Relaxed structures from a DFT study of a free-standing (0001) film of 5 cation layers cut from layered hexagonal (P63/mmc) ZnO; indexed on a 3.4 × 3.4 × 4.4 Å cell, bare

They can include metastable forms, forms that only their symmetry keeps from distorting, and reference structures, such as a clean host or a free molecule. Many lattices were held, and may come from another functional. Learned potentials proposed many of the starting structures, and made any amorphous part.

A film (5 O and 5 Zn atoms), relaxed in r2SCAN+rVV10:
10
Lattice="3.4178 0 0 1.7089 2.9599 0 0 0 22.9" pbc="T T F"
Zn 1.7 0.991 7.045
O 3.41 1.978 6.99
O 1.701 0.989 9.233
Zn 3.409 1.976 9.22
Zn 1.701 0.987 11.45
O 3.41 1.973 11.45
O 1.702 0.984 13.667
Zn 3.411 1.971 13.68
Zn 1.703 0.983 15.855
O 3.412 1.97 15.91
